Relaxed structures from a DFT study of Cl substituting for Ti at the (101) twin boundary in C54 TiSi2

They can include metastable forms and reference structures, such as a clean host or a free molecule. Learned potentials proposed many of the starting structures, and made any amorphous part.

A slab (112 Si and 56 Ti atoms), relaxed in r2SCAN with the first 20 atoms held:
168
Lattice="8.228 4.885 0 -8.228 4.885 0 0 0 39.89" pbc="T T F"
Ti 1.039 1.684 16.907
Ti -5.149 4.126 16.907
Ti 3.078 4.126 16.907
Ti 1.039 6.569 16.907
Si 2.454 2.659 18.899
Ti -3.07 2.854 18.903
Si -0.406 2.855 18.904
Si -6.564 5.102 18.899
Si 1.664 5.101 18.899
Si -3.704 5.297 18.904
Ti -1.041 5.296 18.903
Si 4.524 5.297 18.904
Ti 7.187 5.296 18.903
Si 2.454 7.544 18.899
Ti -3.07 7.739 18.903
Si -0.406 7.74 18.904
Ti 1.041 1.681 20.889
Ti -5.151 4.123 20.889
Ti 3.077 4.123 20.889
Ti 1.041 6.566 20.889
Si 1.539 3.144 6.356
Si -3.584 3.263 6.38
Si -5.609 5.854 6.446
Si 1.378 8.615 6.446
Si -0.477 0.763 6.52
Ti -1.054 3.184 6.485
Si 4.448 3.213 6.492
Ti 5.184 5.65 6.527
Ti -3.048 5.661 6.498
Ti -1.137 8.083 6.506
Si -0.469 5.651 6.569
Si 2.789 6.594 6.587
Ti 3.066 4.39 8.393
Ti 1.035 1.87 8.507
Ti -5.153 4.32 8.468
Si -2.342 4.338 8.542
Si 0.347 4.343 8.483
Ti 1.014 6.823 8.471
Si -1.749 1.908 8.562
Si 5.852 4.338 8.569
Si -4.416 6.807 8.55
Si -1.792 6.782 8.57
Si 0.235 9.231 8.593
Si 3.917 6.778 8.693
Ti -1.031 0.629 10.636
Ti -3.077 3.067 10.629
Si -0.278 3.077 10.615
Si 2.377 3.111 10.574
Ti 5.146 3.06 10.64
Si -6.469 5.532 10.616
Si -3.817 5.505 10.629
Ti -1.031 5.508 10.622
Si 1.74 5.546 10.587
Si 2.355 7.98 10.612
Si 4.415 5.487 10.684
Si -0.308 7.946 10.651
Si -2.358 1.8 12.707
Si 0.31 1.8 12.692
Si -4.423 4.237 12.703
Si -1.739 4.243 12.701
Ti 1.035 4.24 12.694
Si 3.793 4.233 12.72
Si 6.479 4.237 12.706
Ti -5.142 6.685 12.693
Si -2.364 6.677 12.705
Si 0.315 6.678 12.7
Ti 3.081 6.678 12.7
Ti 1.029 9.123 12.704
Si -0.3 0.524 14.766
Si 1.759 2.947 14.788
Si -3.806 2.964 14.767
Ti -1.028 2.963 14.773
Si 4.423 2.961 14.772
Si -5.87 5.39 14.787
Ti -3.081 5.403 14.774
Si -0.303 5.407 14.767
Si 2.354 5.391 14.793
Ti 5.146 5.404 14.774
Ti -1.027 7.848 14.773
Si 1.761 7.832 14.791
Si -1.756 1.691 16.836
Si -2.354 4.132 16.837
Si 5.875 4.133 16.837
Si -1.757 6.575 16.836
Si 0.293 4.123 16.863
Si -4.404 6.565 16.864
Si 3.825 6.566 16.862
Si 0.293 9.009 16.862
Si 0.291 4.121 20.943
Si -4.402 6.564 20.943
Si 3.827 6.564 20.943
Si 0.291 9.007 20.943
Si -1.756 1.691 20.973
Si -2.355 4.133 20.973
Si 5.874 4.133 20.973
Si -1.757 6.575 20.972
Si -0.305 0.526 23.038
Si 1.76 2.94 23.003
Si -3.807 2.969 23.038
Ti -1.03 2.967 23.039
Si 4.422 2.968 23.037
Si -5.871 5.383 23.004
Ti -3.08 5.409 23.04
Si -0.305 5.41 23.036
Si 2.357 5.382 23.004
Ti 5.147 5.409 23.038
Si 1.762 7.825 23.003
Ti -1.03 7.85 23.038
Si -2.361 1.806 25.114
Si 0.313 1.789 25.108
Si -4.418 4.234 25.109
Ti 1.033 4.228 25.085
Si 3.806 4.232 25.108
Si -1.747 4.25 25.119
Si 6.476 4.25 25.112
Ti -5.141 6.673 25.086
Si -2.363 6.692 25.119
Si 0.314 6.671 25.103
Ti 3.087 6.673 25.085
Ti 1.032 9.114 25.084
Ti -1.032 0.631 27.203
Ti -3.086 3.077 27.2
Si -0.308 3.073 27.18
Si 2.375 3.062 27.174
Ti 5.149 3.079 27.21
Si -6.472 5.504 27.167
Si -3.804 5.521 27.191
Ti -1.027 5.522 27.211
Si 1.75 5.497 27.169
Si 4.429 5.514 27.182
Si 2.365 7.942 27.168
Si -0.32 7.954 27.162
Ti -5.146 4.342 29.244
Ti 1.033 6.772 29.24
Si 3.805 6.774 29.235
Si 0.302 9.2 29.203
Si -1.758 1.931 29.283
Ti 1.039 1.894 29.251
Si 0.297 4.332 29.258
Ti 3.082 4.335 29.258
Si -2.356 4.368 29.28
Si 5.854 4.382 29.309
Si -4.392 6.789 29.272
Si -1.736 6.832 29.321
Si -0.196 0.726 31.192
Si -3.881 3.179 31.291
Si 1.772 3.168 31.341
Si -5.863 5.621 31.322
Si -0.302 5.64 31.335
Si 2.322 5.61 31.314
Si 1.739 8.052 31.314
Ti -1.039 3.155 31.425
Si 4.46 3.176 31.403
Ti -3.079 5.589 31.386
Ti 5.128 5.658 31.423
Ti -1.048 8.109 31.5
Si 3.644 4.48 33.319
Si 6.903 5.428 33.299
Ti 3.059 2.013 33.401
Si -2.738 2.571 33.44
Ti -7.159 4.479 33.358
Si -4.594 4.478 33.369
Ti 1.066 4.49 33.387
Si -1.494 4.695 33.444
Si 0.339 6.928 33.394
Ti 2.977 6.912 33.378
Si 0.531 2.092 33.505
Si -2.577 6.87 33.531

A slab (1 Cl, 112 Si and 55 Ti atoms), relaxed in r2SCAN with the first 20 atoms held:
168
Lattice="8.228 4.885 0 -8.228 4.885 0 0 0 39.89" pbc="T T F"
Ti 1.039 1.684 16.907
Ti -5.15 4.126 16.907
Ti 3.078 4.126 16.907
Ti 1.039 6.569 16.907
Si 2.454 2.659 18.899
Ti -3.07 2.854 18.903
Si -0.406 2.855 18.904
Si -6.565 5.101 18.899
Si 1.663 5.101 18.899
Si -3.705 5.297 18.904
Ti -1.041 5.296 18.903
Si 4.523 5.297 18.904
Ti 7.187 5.296 18.903
Si 2.454 7.544 18.899
Ti -3.07 7.739 18.903
Si -0.406 7.74 18.904
Ti 1.041 1.681 20.889
Ti -5.151 4.123 20.889
Ti 3.077 4.123 20.889
Ti 1.041 6.566 20.889
Cl 6.308 4.049 4.423
Si 3.411 4.013 5.863
Si 1.402 2.997 6.261
Ti 5.277 5.553 6.289
Ti -0.963 8.141 6.415
Ti -1.089 3.163 6.478
Si 2.789 6.27 6.512
Si 1.601 8.462 6.499
Si -5.577 5.879 6.6
Si -0.285 0.819 6.663
Si -3.661 3.144 6.661
Si -0.556 5.617 6.652
Ti 3.032 4.321 8.434
Si -2.366 4.441 8.447
Si 5.842 4.373 8.438
Ti -5.119 4.32 8.544
Si 0.335 4.342 8.517
Ti 1.074 6.801 8.484
Si -1.723 6.858 8.524
Si -1.782 1.948 8.558
Ti 1.023 1.915 8.593
Si -4.387 6.758 8.578
Si 0.334 9.235 8.618
Si 3.823 6.752 8.682
Ti -1.044 0.626 10.61
Ti -3.075 3.077 10.609
Si -0.313 3.083 10.622
Si 2.375 3.077 10.614
Ti 5.162 3.075 10.577
Si -3.821 5.514 10.632
Ti -1.049 5.527 10.599
Si 1.744 5.526 10.609
Si -0.31 7.952 10.634
Si 2.352 7.961 10.64
Si -6.46 5.523 10.652
Si 4.437 5.486 10.681
Si -2.356 1.811 12.696
Si 0.31 1.798 12.692
Si -4.42 4.229 12.711
Ti 1.036 4.237 12.7
Si 3.795 4.225 12.716
Si -1.745 4.254 12.691
Si 6.489 4.253 12.695
Ti -5.142 6.676 12.714
Si -2.364 6.701 12.688
Si 0.313 6.674 12.698
Ti 3.085 6.668 12.707
Ti 1.029 9.118 12.717
Si -0.3 0.526 14.764
Si 1.758 2.941 14.79
Si -3.806 2.966 14.769
Ti -1.03 2.967 14.767
Si 4.424 2.964 14.773
Si -5.873 5.383 14.794
Ti -3.08 5.407 14.766
Si -0.304 5.41 14.766
Si 2.354 5.387 14.794
Ti 5.148 5.406 14.768
Si 1.761 7.825 14.794
Ti -1.03 7.851 14.763
Si -1.756 1.692 16.834
Si -2.355 4.136 16.834
Si 5.874 4.135 16.835
Si -1.757 6.577 16.832
Si 0.291 4.123 16.862
Si -4.404 6.564 16.862
Si 3.824 6.565 16.863
Si 0.292 9.009 16.861
Si 0.291 4.122 20.943
Si -4.402 6.564 20.944
Si 3.826 6.564 20.944
Si 0.292 9.007 20.943
Si -1.756 1.69 20.972
Si -2.353 4.132 20.973
Si 5.874 4.132 20.973
Si -1.756 6.575 20.973
Si -0.305 0.524 23.037
Si 1.762 2.94 23.003
Si -3.805 2.968 23.038
Ti -1.029 2.964 23.038
Si 4.422 2.969 23.038
Si -5.871 5.382 23.004
Ti -3.081 5.408 23.038
Si -0.305 5.41 23.038
Si 2.357 5.382 23.004
Ti 5.148 5.408 23.039
Si 1.76 7.824 23.003
Ti -1.03 7.851 23.039
Si -2.363 1.806 25.119
Si 0.314 1.785 25.103
Si -4.422 4.23 25.108
Si -1.752 4.249 25.112
Ti 1.032 4.228 25.084
Si 3.81 4.233 25.109
Si 6.481 4.249 25.119
Ti -5.14 6.672 25.085
Si -2.361 6.69 25.114
Si 0.313 6.673 25.108
Ti 3.087 6.672 25.085
Ti 1.033 9.111 25.084
Ti -1.026 0.636 27.211
Ti -3.079 3.077 27.21
Si -0.32 3.068 27.162
Si 2.365 3.056 27.168
Ti 5.142 3.075 27.2
Si -6.478 5.495 27.169
Si -3.799 5.513 27.182
Ti -1.032 5.515 27.203
Si 1.756 5.503 27.167
Si 4.424 5.52 27.191
Si 2.375 7.946 27.173
Si -0.308 7.956 27.18
Ti 1.033 1.886 29.239
Si 0.302 4.313 29.203
Ti 3.081 4.34 29.243
Si -4.423 6.772 29.235
Si -1.736 1.946 29.321
Ti -5.146 4.334 29.257
Si -2.375 4.38 29.309
Si 5.872 4.367 29.28
Si -1.758 6.815 29.283
Ti 1.039 6.777 29.25
Si 3.836 6.788 29.272
Si 0.297 9.215 29.257
Si -0.197 5.61 31.192
Si -0.301 0.752 31.334
Si 1.738 3.165 31.314
Si 4.347 3.177 31.29
Si -5.906 5.608 31.314
Si 2.365 5.619 31.322
Si 1.772 8.051 31.341
Si -3.768 3.174 31.404
Ti 5.149 5.587 31.386
Ti -3.1 5.656 31.423
Ti -1.039 8.038 31.424
Ti -1.048 3.222 31.5
Si -4.584 4.478 33.319
Si -1.325 5.424 33.299
Si 0.34 2.04 33.394
Ti 2.979 2.025 33.378
Ti -7.162 4.488 33.387
Ti 1.069 4.476 33.358
Si 3.635 4.477 33.369
Si 6.735 4.693 33.444
Ti 3.058 6.896 33.401
Si -2.737 7.454 33.439
Si -2.579 1.981 33.533
Si 0.529 6.975 33.505

A slab (112 Si and 56 Ti atoms), relaxed in r2SCAN with the first 20 atoms held:
168
Lattice="8.228 4.885 0 -8.228 4.885 0 0 0 39.89" pbc="T T F"
Ti 1.039 1.684 16.907
Ti -5.15 4.126 16.907
Ti 3.078 4.126 16.907
Ti 1.039 6.569 16.907
Si 2.454 2.659 18.899
Ti -3.07 2.854 18.903
Si -0.406 2.855 18.904
Si -6.565 5.101 18.899
Si 1.663 5.101 18.899
Si -3.705 5.297 18.904
Ti -1.041 5.296 18.903
Si 4.523 5.297 18.904
Ti 7.187 5.296 18.903
Si 2.454 7.544 18.899
Ti -3.07 7.739 18.903
Si -0.406 7.74 18.904
Ti 1.041 1.681 20.889
Ti -5.151 4.123 20.889
Ti 3.077 4.123 20.889
Ti 1.041 6.566 20.889
Si 1.53 3.136 6.349
Si -3.588 3.261 6.38
Si -5.609 5.852 6.443
Si 1.378 8.613 6.446
Si -0.475 0.765 6.519
Ti -1.057 3.184 6.485
Si 4.451 3.212 6.492
Ti 5.182 5.648 6.526
Ti -3.049 5.659 6.498
Ti -1.136 8.083 6.506
Si -0.47 5.651 6.571
Si 2.787 6.594 6.586
Ti 3.065 4.39 8.391
Ti 1.036 1.87 8.507
Ti -5.154 4.32 8.469
Si -2.343 4.338 8.542
Si 0.346 4.342 8.483
Si -4.417 6.807 8.549
Ti 1.014 6.822 8.471
Si -1.749 1.908 8.562
Si 5.853 4.338 8.569
Si -1.793 6.782 8.569
Si 0.236 9.232 8.593
Si 3.916 6.778 8.693
Ti -1.031 0.629 10.637
Ti -3.077 3.067 10.629
Si -0.278 3.077 10.615
Si 2.377 3.111 10.574
Ti 5.146 3.061 10.64
Si -6.469 5.532 10.616
Si -3.817 5.505 10.629
Ti -1.031 5.508 10.622
Si 1.74 5.545 10.587
Si 2.354 7.98 10.613
Si 4.415 5.487 10.683
Si -0.308 7.946 10.651
Si -2.358 1.8 12.706
Si 0.31 1.8 12.692
Si -4.423 4.237 12.703
Si -1.739 4.243 12.7
Ti 1.036 4.24 12.694
Si 3.794 4.233 12.72
Si 6.479 4.238 12.706
Ti -5.142 6.684 12.693
Si -2.364 6.677 12.704
Si 0.315 6.678 12.7
Ti 3.081 6.678 12.7
Ti 1.029 9.124 12.704
Si -0.3 0.524 14.766
Si 1.759 2.947 14.788
Si -3.806 2.964 14.767
Ti -1.028 2.963 14.773
Si 4.422 2.961 14.772
Si -5.87 5.39 14.787
Ti -3.081 5.403 14.774
Si -0.303 5.407 14.766
Si 2.354 5.39 14.793
Ti 5.146 5.404 14.774
Ti -1.028 7.848 14.773
Si 1.761 7.832 14.791
Si -1.757 1.691 16.836
Si -2.355 4.133 16.837
Si 5.875 4.133 16.836
Si -1.757 6.575 16.836
Si 0.292 4.123 16.863
Si -4.404 6.565 16.864
Si 3.824 6.566 16.862
Si 0.292 9.009 16.862
Si 0.291 4.122 20.943
Si -4.401 6.564 20.944
Si 3.826 6.564 20.943
Si 0.291 9.006 20.943
Si -1.756 1.69 20.972
Si -2.354 4.132 20.973
Si 5.873 4.132 20.973
Si -1.756 6.575 20.973
Si -0.305 0.525 23.036
Si 1.762 2.94 23.003
Si -3.806 2.968 23.038
Ti -1.029 2.965 23.038
Si 4.422 2.969 23.038
Si -5.871 5.382 23.004
Ti -3.081 5.408 23.038
Si -0.305 5.41 23.038
Si 2.357 5.382 23.004
Ti 5.148 5.409 23.04
Si 1.76 7.825 23.003
Ti -1.03 7.851 23.039
Si -2.363 1.806 25.119
Si 0.314 1.785 25.103
Si -4.422 4.231 25.108
Si -1.752 4.249 25.112
Ti 1.032 4.228 25.084
Si 3.81 4.233 25.109
Si 6.48 4.249 25.119
Ti -5.14 6.672 25.085
Si -2.361 6.69 25.114
Si 0.313 6.673 25.108
Ti 3.087 6.672 25.085
Ti 1.033 9.112 25.084
Ti -1.027 0.636 27.211
Ti -3.079 3.077 27.21
Si -0.32 3.068 27.162
Si 2.365 3.056 27.168
Ti 5.142 3.075 27.2
Si -6.478 5.496 27.17
Si -3.799 5.513 27.182
Ti -1.032 5.515 27.203
Si 1.756 5.503 27.167
Si 4.424 5.52 27.191
Si 2.375 7.946 27.173
Si -0.308 7.957 27.18
Ti 1.033 1.886 29.24
Si 0.302 4.313 29.203
Ti 3.082 4.34 29.244
Si -4.423 6.772 29.235
Si -1.737 1.946 29.321
Ti -5.146 4.334 29.257
Si -2.375 4.38 29.309
Si 5.872 4.367 29.28
Si -1.759 6.815 29.283
Ti 1.039 6.777 29.25
Si 3.836 6.788 29.272
Si 0.297 9.215 29.257
Si -0.197 5.61 31.192
Si -0.301 0.753 31.335
Si 1.739 3.165 31.314
Si 4.348 3.178 31.291
Si -5.907 5.608 31.314
Si 2.365 5.619 31.322
Si 1.772 8.05 31.341
Si -3.768 3.174 31.404
Ti 5.149 5.587 31.386
Ti -3.1 5.656 31.423
Ti -1.039 8.039 31.425
Ti -1.048 3.222 31.5
Si -4.585 4.478 33.319
Si -1.326 5.424 33.299
Si 0.341 2.041 33.394
Ti 2.979 2.025 33.378
Ti -7.163 4.488 33.386
Ti 1.068 4.476 33.359
Si 3.635 4.478 33.369
Si 6.734 4.692 33.446
Ti 3.057 6.896 33.401
Si -2.737 7.453 33.439
Si -2.581 1.98 33.534
Si 0.528 6.974 33.506

A slab (1 Cl, 112 Si and 55 Ti atoms), relaxed in r2SCAN with the first 20 atoms held:
168
Lattice="8.228 4.885 0 -8.228 4.885 0 0 0 39.89" pbc="T T F"
Ti 1.039 1.684 16.907
Ti -5.15 4.126 16.907
Ti 3.078 4.126 16.907
Ti 1.039 6.569 16.907
Si 2.454 2.659 18.899
Ti -3.07 2.854 18.903
Si -0.406 2.855 18.904
Si -6.565 5.101 18.899
Si 1.663 5.101 18.899
Si -3.705 5.297 18.904
Ti -1.041 5.296 18.903
Si 4.523 5.297 18.904
Ti 7.187 5.296 18.903
Si 2.454 7.544 18.899
Ti -3.07 7.739 18.903
Si -0.406 7.74 18.904
Ti 1.041 1.681 20.889
Ti -5.151 4.123 20.889
Ti 3.077 4.123 20.889
Ti 1.041 6.566 20.889
Si 1.535 3.138 6.353
Si -3.586 3.261 6.38
Si -5.609 5.851 6.443
Si 1.377 8.614 6.447
Si -0.475 0.764 6.52
Ti -1.056 3.183 6.485
Si 4.45 3.211 6.492
Ti 5.183 5.648 6.527
Ti -3.049 5.659 6.498
Ti -1.137 8.082 6.506
Si -0.471 5.65 6.57
Si 2.788 6.592 6.588
Ti 3.065 4.389 8.393
Ti 1.035 1.869 8.507
Ti -5.154 4.319 8.468
Si -2.343 4.337 8.542
Si 0.346 4.342 8.482
Si -4.417 6.806 8.549
Ti 1.013 6.822 8.471
Si -1.749 1.907 8.562
Si 5.852 4.337 8.569
Si -1.793 6.78 8.57
Si 0.235 9.231 8.594
Si 3.917 6.777 8.694
Ti -1.031 0.628 10.637
Ti -3.078 3.066 10.629
Si -0.279 3.076 10.615
Si 2.376 3.11 10.574
Ti 5.145 3.06 10.64
Si -6.47 5.531 10.617
Si -3.818 5.504 10.628
Ti -1.031 5.507 10.622
Si 1.74 5.545 10.587
Si 2.354 7.979 10.613
Si 4.414 5.486 10.684
Si -0.309 7.946 10.651
Si -2.358 1.799 12.707
Si 0.309 1.799 12.692
Si -4.423 4.237 12.703
Si -1.74 4.242 12.701
Ti 1.035 4.24 12.694
Si 3.793 4.232 12.72
Si 6.478 4.237 12.706
Ti -5.142 6.684 12.692
Si -2.364 6.677 12.705
Si 0.315 6.677 12.7
Ti 3.081 6.678 12.7
Ti 1.028 9.123 12.704
Si -0.3 0.524 14.766
Si 1.759 2.946 14.787
Si -3.807 2.964 14.767
Ti -1.028 2.963 14.773
Si 4.422 2.961 14.772
Si -5.87 5.39 14.787
Ti -3.081 5.402 14.774
Si -0.303 5.407 14.766
Si 2.353 5.39 14.793
Ti 5.146 5.404 14.774
Ti -1.028 7.848 14.773
Si 1.76 7.831 14.791
Si -1.756 1.691 16.836
Si -2.354 4.133 16.836
Si 5.875 4.133 16.836
Si -1.757 6.575 16.836
Si 0.292 4.123 16.863
Si -4.404 6.565 16.864
Si 3.824 6.565 16.862
Si 0.292 9.009 16.862
Si 0.292 4.122 20.944
Si -4.402 6.564 20.944
Si 3.826 6.564 20.944
Si 0.292 9.007 20.943
Si -1.756 1.69 20.972
Si -2.355 4.132 20.973
Si 5.874 4.132 20.972
Si -1.756 6.574 20.971
Si -0.304 0.524 23.039
Si 1.761 2.94 23.005
Si -3.805 2.967 23.041
Ti -1.029 2.963 23.036
Si 4.421 2.967 23.04
Si -5.871 5.382 23.006
Ti -3.081 5.408 23.036
Si -0.305 5.408 23.038
Si 2.358 5.382 23.005
Ti 5.147 5.408 23.037
Ti -1.029 7.848 23.035
Si 1.761 7.824 23.005
Si -2.361 1.804 25.115
Si 0.313 1.79 25.109
Si -4.422 4.234 25.108
Si -1.747 4.243 25.109
Ti 1.036 4.229 25.091
Si 3.808 4.234 25.114
Si 6.483 4.242 25.111
Ti -5.142 6.676 25.086
Si -2.363 6.687 25.114
Si 0.314 6.674 25.106
Ti 3.086 6.673 25.088
Ti 1.033 9.115 25.085
Ti -1.036 0.629 27.198
Ti -3.087 3.069 27.201
Si -0.312 3.065 27.188
Si 2.379 3.071 27.182
Ti 5.15 3.083 27.197
Si -6.47 5.511 27.173
Si -3.805 5.518 27.18
Ti -1.024 5.506 27.188
Si 1.75 5.505 27.176
Si 4.429 5.514 27.198
Si 2.366 7.945 27.178
Si -0.314 7.956 27.172
Si -1.754 6.79 29.25
Si 0.322 9.23 29.206
Si -1.745 1.922 29.288
Ti 1.07 1.906 29.276
Ti -5.147 4.333 29.254
Si 0.341 4.328 29.253
Ti 3.089 4.341 29.29
Si -2.368 4.35 29.264
Si 5.86 4.365 29.332
Si -4.404 6.781 29.27
Ti 1.042 6.773 29.254
Si 3.831 6.777 29.287
Si -0.285 0.758 31.246
Si -0.344 5.582 31.286
Ti -0.945 8.044 31.258
Si 1.755 8.072 31.328
Si 4.49 3.14 31.388
Si -3.904 3.18 31.367
Ti -1.112 3.184 31.423
Si 1.796 3.222 31.357
Ti -3.081 5.571 31.355
Si 2.445 5.616 31.435
Si -5.872 5.661 31.391
Ti 5.239 5.614 31.579
Si 0.316 6.864 33.208
Si 0.455 2.031 33.29
Si -4.8 4.694 33.338
Ti 0.687 9.307 33.325
Si 5.995 3.69 33.438
Ti 1.079 4.483 33.441
Si -1.502 4.72 33.519
Ti 2.932 6.987 33.492
Si -2.765 2.637 33.591
Si -3.136 6.376 33.843
Si 6.715 5.695 34.346
Cl 2.689 5.16 35.099

A slab (112 Si and 56 Ti atoms, net moment 1.3 μB), relaxed in r2SCAN with the first 20 atoms held:
168
Lattice="8.228 4.885 0 -8.228 4.885 0 0 0 39.89" pbc="T T F"
Ti 1.039 1.684 16.907
Ti -5.15 4.126 16.907
Ti 3.078 4.126 16.907
Ti 1.039 6.569 16.907
Si 2.454 2.659 18.899
Ti -3.07 2.854 18.903
Si -0.406 2.855 18.904
Si -6.565 5.101 18.899
Si 1.663 5.101 18.899
Si -3.705 5.297 18.904
Ti -1.041 5.296 18.903
Si 4.523 5.297 18.904
Ti 7.187 5.296 18.903
Si 2.454 7.544 18.899
Ti -3.07 7.739 18.903
Si -0.406 7.74 18.904
Ti 1.041 1.681 20.889
Ti -5.151 4.123 20.889
Ti 3.077 4.123 20.889
Ti 1.041 6.566 20.889
Si 1.536 3.137 6.353
Si -3.586 3.261 6.38
Si -5.61 5.85 6.443
Si 1.377 8.613 6.446
Si -0.475 0.764 6.52
Ti -1.056 3.183 6.485
Si 4.448 3.211 6.491
Ti 5.183 5.648 6.527
Ti -3.049 5.66 6.498
Ti -1.138 8.082 6.506
Si -0.47 5.65 6.57
Si 2.788 6.593 6.588
Ti 3.065 4.389 8.393
Ti 1.035 1.869 8.507
Ti -5.154 4.319 8.468
Si -2.343 4.337 8.542
Si 0.346 4.342 8.482
Si -4.417 6.806 8.55
Ti 1.013 6.822 8.471
Si -1.749 1.907 8.562
Si 5.852 4.337 8.569
Si -1.793 6.781 8.57
Si 0.235 9.231 8.593
Si 3.917 6.777 8.694
Ti -1.031 0.628 10.637
Ti -3.078 3.067 10.629
Si -0.279 3.076 10.615
Si 2.376 3.11 10.574
Ti 5.145 3.06 10.64
Si -6.47 5.531 10.617
Si -3.818 5.504 10.629
Ti -1.031 5.507 10.622
Si 1.74 5.545 10.587
Si 2.354 7.979 10.613
Si 4.414 5.486 10.684
Si -0.309 7.946 10.651
Si -2.358 1.799 12.707
Si 0.309 1.799 12.692
Si -4.423 4.237 12.703
Si -1.74 4.242 12.701
Ti 1.035 4.24 12.694
Si 3.793 4.232 12.72
Si 6.478 4.237 12.706
Ti -5.142 6.684 12.692
Si -2.364 6.677 12.705
Si 0.315 6.677 12.7
Ti 3.081 6.678 12.7
Ti 1.028 9.123 12.704
Si -0.3 0.524 14.766
Si 1.759 2.946 14.787
Si -3.807 2.964 14.767
Ti -1.028 2.963 14.773
Si 4.422 2.961 14.772
Si -5.87 5.39 14.787
Ti -3.081 5.402 14.774
Si -0.303 5.407 14.767
Si 2.353 5.39 14.793
Ti 5.146 5.404 14.774
Ti -1.028 7.848 14.773
Si 1.76 7.831 14.791
Si -1.756 1.691 16.836
Si -2.355 4.133 16.837
Si 5.875 4.133 16.837
Si -1.757 6.575 16.836
Si 0.292 4.123 16.863
Si -4.404 6.565 16.864
Si 3.824 6.566 16.862
Si 0.292 9.009 16.863
Si 0.292 4.121 20.943
Si -4.401 6.564 20.944
Si 3.827 6.564 20.944
Si 0.293 9.006 20.944
Si -1.755 1.69 20.972
Si -2.354 4.132 20.973
Si 5.874 4.132 20.973
Si -1.757 6.575 20.972
Si -0.304 0.524 23.037
Si 1.763 2.94 23.004
Si -3.805 2.967 23.039
Ti -1.03 2.963 23.037
Si 4.422 2.968 23.039
Si -5.87 5.381 23.005
Ti -3.082 5.407 23.036
Si -0.305 5.409 23.037
Si 2.358 5.382 23.003
Ti 5.149 5.409 23.038
Si 1.76 7.824 23.006
Ti -1.029 7.851 23.037
Si -2.364 1.806 25.118
Si 0.315 1.786 25.101
Si -4.423 4.232 25.108
Si -1.751 4.25 25.11
Ti 1.03 4.229 25.087
Si 3.807 4.234 25.111
Si 6.482 4.248 25.116
Ti -5.142 6.671 25.086
Si -2.362 6.691 25.107
Si 0.312 6.674 25.106
Ti 3.085 6.672 25.084
Ti 1.033 9.114 25.091
Ti -1.025 0.631 27.209
Ti -3.08 3.073 27.209
Si -0.317 3.067 27.163
Si 2.362 3.068 27.165
Ti 5.149 3.072 27.186
Si -6.476 5.496 27.183
Si -3.797 5.51 27.171
Ti -1.029 5.515 27.2
Si 1.755 5.505 27.166
Si 4.426 5.521 27.194
Si 2.376 7.943 27.175
Si -0.298 7.958 27.184
Si 0.299 4.324 29.207
Si -4.457 6.777 29.225
Si -1.754 1.936 29.31
Ti 1.033 1.892 29.274
Ti -5.152 4.329 29.262
Ti 3.066 4.34 29.252
Si -2.379 4.382 29.289
Si 5.866 4.352 29.267
Si -1.742 6.823 29.275
Ti 1.052 6.774 29.265
Si 3.833 6.781 29.294
Si 0.307 9.217 29.285
Si 4.475 3.207 31.143
Si -0.193 5.637 31.208
Si 1.683 3.192 31.328
Si -0.277 0.767 31.356
Si -5.884 5.6 31.357
Ti -3.095 5.629 31.377
Ti 5.208 5.619 31.364
Si 1.768 8.035 31.361
Si -3.822 3.186 31.459
Ti -1.098 3.263 31.452
Si 2.472 5.546 31.459
Ti -1.069 8.062 31.463
Si -1.334 5.439 33.301
Ti 1.022 4.433 33.404
Ti -7.197 4.562 33.394
Si -4.614 4.672 33.388
Ti 3.031 6.978 33.448
Si -0.253 1.967 33.525
Ti 4.257 4.112 33.531
Si 0.506 6.975 33.513
Si 2.266 2.162 33.619
Si 6.715 4.558 33.68
Si -2.743 1.745 33.79
Si -3.293 6.558 33.974
